Relaxed structures from a DFT study of amorphous Al3Lu; melt-quenched

They can include metastable forms, forms that only their symmetry keeps from distorting, and reference structures, such as a clean host or a free molecule. Many lattices were held, and may come from another functional. Learned potentials proposed many of the starting structures, and made any amorphous part.

A cell of the glass (105 Al and 35 Lu atoms), relaxed in PBEsol with its volume free:
140
Lattice="13.9176 0 0 0 13.9176 0 0 0 13.9176" pbc="T T T"
Al 4.341 3.211 0.12
Al 1.598 3.564 0.122
Al 5.496 5.678 0.499
Al 5.135 12.717 0.549
Lu 2.698 0.717 0.627
Al 2.631 9.391 0.65
Lu 7.69 11.11 0.678
Al 7.675 0.189 0.959
Al 13.208 1.713 0.986
Al 2.328 6.642 1.115
Lu 11.46 10.097 1.212
Lu 7.375 3.238 1.292
Al 10.613 3.744 1.482
Al 8.84 8.496 1.614
Al 0.088 8.248 1.766
Al 5.214 9.899 1.881
Lu 13.635 5.107 1.993
Al 11.342 7.321 1.983
Al 0.294 11.138 2.004
Al 5.201 1.366 2.141
Al 8.786 5.822 2.081
Al 2.937 11.89 2.177
Al 9.625 1.427 2.367
Lu 11.65 13.031 2.425
Lu 3.622 4.306 2.596
Al 4.796 7.27 2.616
Al 0.546 13.871 2.571
Al 1.202 2.555 2.725
Al 8.744 12.771 3.191
Al 6.361 5.218 3.394
Lu 2.683 9.147 3.45
Al 7.906 10.305 3.52
Lu 5.632 12.368 3.504
Al 11.174 5.297 3.597
Al 3.184 0.467 3.665
Lu 12.212 2.435 3.662
Al 7.337 1.093 3.82
Al 7.425 7.582 3.849
Al 10.226 8.883 3.934
Al 1.974 6.296 3.984
Al 12.749 10.113 3.993
Lu 8.887 3.617 4.332
Al 13.228 7.101 4.384
Al 5.418 3.044 4.619
Al 5.54 9.477 4.558
Al 0.37 4.249 4.73
Lu 1.336 11.983 4.678
Al 10.268 0.601 4.814
Al 12.898 13.681 4.941
Al 10.364 11.347 5.061
Al 1.178 1.328 5.161
Al 9.467 6.596 5.272
Al 5.347 0.438 5.629
Al 3.11 4.266 5.622
Lu 4.531 7.003 5.657
Al 0.845 9.187 5.739
Al 3.474 10.462 5.923
Lu 8.093 9.181 6.289
Lu 8.162 13.17 6.309
Lu 11.755 4.873 6.383
Al 12.955 11.376 6.449
Al 5.846 11.49 6.41
Al 12.562 2.043 6.542
Lu 11.724 8.704 6.473
Al 3.065 13.377 6.503
Al 7.101 2.244 6.619
Lu 1.12 6.342 6.928
Al 1.053 3.173 7.12
Al 5.668 4.518 7.094
Al 8.62 4.653 7.061
Al 11.286 13.345 7.157
Lu 9.87 2.031 7.514
Lu 0.296 13.903 7.587
Al 1.479 11.3 7.675
Lu 3.865 2.152 7.751
Al 9.925 10.782 7.828
Al 9.794 7.003 7.883
Al 2.818 8.74 7.948
Al 5.606 8.957 7.863
Al 7.024 6.581 8.153
Al 5.317 13.571 8.246
Al 0.186 9.012 8.337
Al 4.106 6.446 8.519
Al 12.48 6.883 8.496
Al 4.067 11.265 8.555
Al 13.413 4.502 8.85
Al 7.599 0.71 8.878
Lu 7.104 11.428 9.024
Al 10.52 4.509 9.088
Al 2.307 4.414 9.214
Al 9.683 13.09 9.153
Lu 12.424 11.294 9.339
Al 2.751 13.625 9.324
Al 1.186 1.924 9.526
Al 8.115 8.726 9.493
Lu 7.595 3.672 9.625
Al 4.809 4.256 9.805
Al 10.879 8.657 9.757
Al 0.94 6.674 9.983
Lu 12.234 2.106 10.079
Al 5.673 1.476 10.412
Al 9.005 6.332 10.525
Al 4.965 9.785 10.469
Al 13.814 13.514 10.465
Al 9.527 1.504 10.571
Al 3.269 7.936 10.56
Lu 1.771 10.781 10.626
Al 9.587 10.93 10.696
Al 13.313 8.764 10.875
Lu 6.111 6.968 11.1
Lu 12.073 5.991 11.194
Al 0.53 4.016 11.261
Al 11.16 13.234 11.337
Lu 4.739 12.622 11.38
Lu 3.155 2.416 11.521
Al 10.026 3.906 11.743
Al 7.156 10.308 11.779
Lu 7.923 13.305 11.89
Al 2.049 13.652 11.861
Lu 3.05 5.462 12.143
Al 5.917 4.074 12.167
Al 11.759 10.547 12.201
Al 0.301 1.62 12.437
Al 7.903 2.38 12.431
Al 1.507 8.035 12.438
Lu 9.457 8.474 12.573
Al 5.509 1.067 13.118
Al 12.377 3.741 13.152
Al 7.948 5.71 13.154
Al 0.268 5.861 13.22
Al 4.189 7.795 13.198
Al 4.801 10.332 13.162
Al 12.379 7.917 13.39
Al 0.22 10.064 13.409
Lu 13.355 12.879 13.435
Lu 10.545 1.341 13.456
Al 2.452 11.802 13.493
Al 10.584 5.832 13.705
Al 10.252 12.347 13.714
Al 6.709 8.32 13.875

A cell of the glass (105 Al and 35 Lu atoms), relaxed in PBEsol with its volume free:
140
Lattice="13.9201 0 0 0 13.9201 0 0 0 13.9201" pbc="T T T"
Al 11.744 3.776 0.15
Al 7.694 11.407 0.094
Al 6.984 1.532 0.155
Al 1.622 6.397 0.323
Al 1.994 11.113 0.624
Al 8.872 8.822 0.669
Lu 10.785 11.577 0.658
Al 9.67 2.095 0.825
Al 4.07 5.428 0.785
Al 6.048 3.802 0.942
Al 5.736 13.123 0.97
Lu 3.659 2.012 1.292
Lu 0.025 2.161 1.449
Al 0.921 8.736 1.437
Lu 7.067 6.432 1.649
Al 13.178 13.036 1.661
Al 4.3 10.801 1.786
Lu 13.118 5.812 1.905
Al 9.999 5.73 1.968
Al 11.457 8.421 1.951
Al 6.142 9.027 2.225
Al 1.685 13.51 2.189
Lu 8.393 13.703 2.225
Al 1.961 4.438 2.35
Al 11.298 0.841 2.39
Al 8.161 3.673 2.397
Al 12.934 10.549 2.637
Al 8.933 10.591 2.677
Al 6.157 1.752 2.859
Lu 3.133 7.319 3.011
Al 6.513 11.53 3.274
Al 9.042 7.902 3.379
Lu 4.88 4.522 3.451
Al 11.078 12.383 3.616
Lu 4.204 13.217 3.56
Al 13.723 8.066 3.704
Lu 1.796 10.596 3.671
Al 1.881 1.766 3.754
Lu 10.824 3.481 3.903
Al 13.827 3.728 3.973
Al 11.352 6.571 4.336
Al 8.062 5.331 4.431
Al 6.001 7.216 4.519
Al 4.544 9.831 4.597
Al 9.886 0.623 4.694
Al 6.734 0.051 4.814
Lu 13.017 0.845 4.8
Al 4.373 2.072 4.865
Al 7.99 2.563 4.859
Al 7.47 9.496 4.864
Lu 11.105 9.61 4.899
Al 8.695 12.093 4.91
Al 13.338 11.782 5.139
Al 1.748 13.29 5.108
Al 2.251 3.995 5.243
Al 3.805 6.074 5.791
Al 2.455 8.358 5.811
Al 6.026 4.316 5.964
Lu 0.235 6.162 5.975
Al 0.067 9.377 6.016
Al 4.406 0.018 6.417
Al 13.051 3.302 6.437
Lu 8.903 7.355 6.397
Lu 6.124 11.531 6.491
Al 11.18 5.136 6.615
Al 1.375 1.694 6.697
Al 10.499 2.136 6.767
Lu 11.002 12.768 6.791
Al 9.068 10.391 6.867
Al 6.502 1.857 7.011
Lu 2.685 11.105 6.979
Al 8.208 13.748 7.021
Al 11.884 7.763 7.277
Lu 8.444 4.22 7.441
Al 4.602 8.923 7.449
Al 0.289 13.087 7.352
Lu 3.841 3.154 7.669
Al 5.709 6.387 7.703
Al 12.411 10.467 7.918
Al 12.553 1.091 7.98
Al 7.116 9.201 8.222
Al 1.001 4.159 8.258
Al 2.801 13.819 8.372
Lu 2.686 6.758 8.558
Al 0.626 9.018 8.58
Al 7.957 11.797 8.909
Al 10.316 6.093 8.979
Al 13.535 6.391 8.964
Al 7.866 6.855 9.127
Lu 11.963 3.631 9.236
Lu 5.846 13.864 9.241
Lu 9.931 9.009 9.308
Al 5.245 10.947 9.351
Lu 9.481 0.714 9.492
Al 6.429 2.922 9.452
Al 10.499 11.779 9.549
Al 1.223 11.673 9.645
Al 12.827 12.864 9.63
Lu 0.898 1.438 9.814
Al 4.654 5.021 9.821
Al 3.015 9.587 9.763
Al 3.806 1.677 10.208
Al 9.074 3.72 10.209
Lu 5.333 7.902 10.519
Al 2.377 3.894 10.56
Al 12.158 1.13 10.822
Al 7.023 5.137 10.864
Al 11.845 7.257 10.941
Al 7.375 9.895 10.939
Al 1.214 7.833 10.971
Lu 12.71 10.13 10.978
Al 3.075 13.062 10.954
Al 7.413 12.65 11.416
Al 7.551 1.616 11.509
Al 10.92 4.86 11.64
Lu 13.898 5.245 11.853
Al 3.219 6.051 11.92
Lu 8.818 7.299 11.944
Al 9.624 10.684 11.93
Al 11.304 12.759 11.861
Al 10.194 2.23 12.084
Al 1.687 10.308 12.068
Al 5.21 0.262 12.303
Lu 5.051 3.267 12.264
Al 13.75 2.371 12.427
Lu 4.862 11.159 12.417
Al 2.425 1.452 12.506
Lu 0.344 13.111 12.507
Al 5.923 6.191 12.929
Al 13.547 7.871 13.179
Al 11.112 8.959 13.169
Al 9.113 13.71 13.185
Lu 8.524 4.351 13.34
Al 6.543 8.807 13.302
Al 2.051 3.851 13.504
Al 11.179 6.401 13.63
Al 11.899 0.713 13.664
Lu 3.699 8.424 13.82
Al 13.382 10.494 13.855
Al 3.269 13.272 13.914

A cell of the glass (105 Al and 35 Lu atoms), relaxed in PBEsol with its volume free:
140
Lattice="13.9233 0 0 0 13.9233 0 0 0 13.9233" pbc="T T T"
Al 1.034 3.974 0.149
Lu 9.397 1.355 0.173
Al 12.684 5.884 0.334
Lu 8.871 10.721 0.294
Al 10.95 12.699 0.315
Al 11.029 8.143 0.361
Al 1.361 10.05 0.501
Al 6.728 6.502 0.592
Al 12.363 0.929 0.716
Al 3.594 2.876 0.665
Al 1.344 6.553 0.726
Al 6.279 9.213 0.689
Al 5.866 12.39 0.721
Al 13.683 12.553 0.727
Lu 9.48 5.111 0.787
Al 6.532 1.105 1.37
Lu 3.88 7.68 1.501
Lu 1.21 1.347 1.653
Al 4.965 4.899 1.695
Al 3.999 0.163 1.777
Al 11.305 2.899 1.983
Al 11.301 10.484 1.998
Al 8.424 13.156 2.035
Al 7.503 3.395 2.107
Lu 8.85 8.32 2.236
Lu 13.397 8.326 2.16
Al 1.758 12.342 2.299
Al 2.448 4.484 2.542
Al 7.07 10.87 2.616
Al 11.255 6.551 2.651
Lu 4.265 11.096 2.833
Lu 13.498 4.637 2.917
Al 1.956 9.457 3.018
Al 9.233 1.555 3.127
Lu 11.432 13.438 3.184
Al 5.843 8.555 3.547
Al 13.473 11.079 3.511
Lu 4.667 2.703 3.618
Lu 7.125 5.894 3.612
Al 9.789 4.269 3.742
Al 1.603 6.795 3.708
Al 9.361 11.164 3.753
Al 5.927 13.611 3.751
Al 12.782 2.064 4.141
Al 4.252 6.11 4.084
Al 2.927 0.18 4.154
Al 1.529 2.559 4.221
Al 0.295 13.623 4.314
Al 7.509 2.881 4.708
Al 9.822 6.817 4.722
Lu 11.362 9.333 4.744
Al 1.934 11.408 4.846
Al 8.284 8.915 4.924
Al 8.436 13.521 4.86
Al 12.82 6.73 5.035
Al 6.131 10.692 5.117
Al 0.453 9.013 5.172
Lu 3.497 8.816 5.549
Al 2.85 4.414 5.636
Al 4.198 12.359 5.69
Lu 10.152 2.021 5.856
Al 5.72 4.691 5.944
Al 11.396 4.664 5.944
Al 10.759 12.45 5.893
Al 8.488 5.071 6.122
Al 5.686 1.535 6.184
Al 3.047 1.798 6.331
Al 12.612 0.466 6.413
Al 1.296 6.529 6.468
Al 6.33 8.191 6.536
Lu 0.247 3.256 6.676
Lu 13.551 11.5 6.688
Al 6.46 13.044 6.827
Lu 8.386 10.942 6.924
Al 1.319 13.81 6.981
Al 3.872 6.307 7.353
Al 12.912 8.511 7.354
Al 11.078 10.249 7.374
Al 8.757 0.053 7.497
Al 7.703 2.973 7.504
Lu 9.495 7.668 7.453
Al 2.691 11.043 7.468
Al 5.371 10.853 7.789
Al 11.794 2.851 8.176
Lu 12.94 5.8 8.241
Lu 4.547 3.455 8.323
Lu 4.059 13.703 8.439
Al 9.678 4.729 8.469
Al 10.674 12.635 8.637
Al 1.801 4.846 8.748
Lu 6.652 6.029 8.659
Al 1.968 1.915 8.845
Al 4.563 8.402 8.764
Lu 1.62 8.504 8.829
Al 6.669 1.088 8.969
Al 7.067 9.175 9.102
Al 1.142 11.875 9.33
Al 9.65 10.053 9.434
Lu 13.21 0.332 9.466
Al 12.603 10.771 9.627
Lu 7.337 12.281 9.746
Lu 9.755 1.597 9.793
Al 10.973 6.978 9.829
Al 13.818 3.301 9.931
Al 7.394 3.511 10.154
Al 3.428 6.342 10.167
Al 11.437 4.351 10.437
Al 8.552 7.456 10.417
Al 13.157 8.2 10.401
Lu 3.761 10.768 10.42
Al 5.043 1.998 10.807
Al 2.199 13.83 10.78
Al 5.184 4.729 11.062
Al 4.974 13.255 11.293
Lu 0.521 5.726 11.523
Al 8.196 9.925 11.535
Lu 10.423 12.013 11.46
Al 1.047 10.113 11.558
Al 7.466 1.26 11.68
Lu 2.471 2.927 11.678
Al 10.853 9.016 11.672
Lu 5.734 7.974 11.779
Al 13.532 12.382 11.84
Al 7.67 5.617 12.034
Al 11.629 0.62 12.051
Al 9.367 3.524 12.123
Al 10.749 6.124 12.307
Al 2.589 7.925 12.292
Al 5.975 11.018 12.354
Al 0.412 0.893 12.662
Al 7.825 12.927 12.756
Lu 12.327 3.282 12.955
Al 13.673 8.156 13.063
Al 4.676 0.952 13.234
Al 3.494 5.423 13.216
Al 8.611 7.869 13.235
Lu 6.316 3.449 13.384
Al 12.359 10.475 13.404
Lu 2.61 12.64 13.434
Al 3.884 9.941 13.472
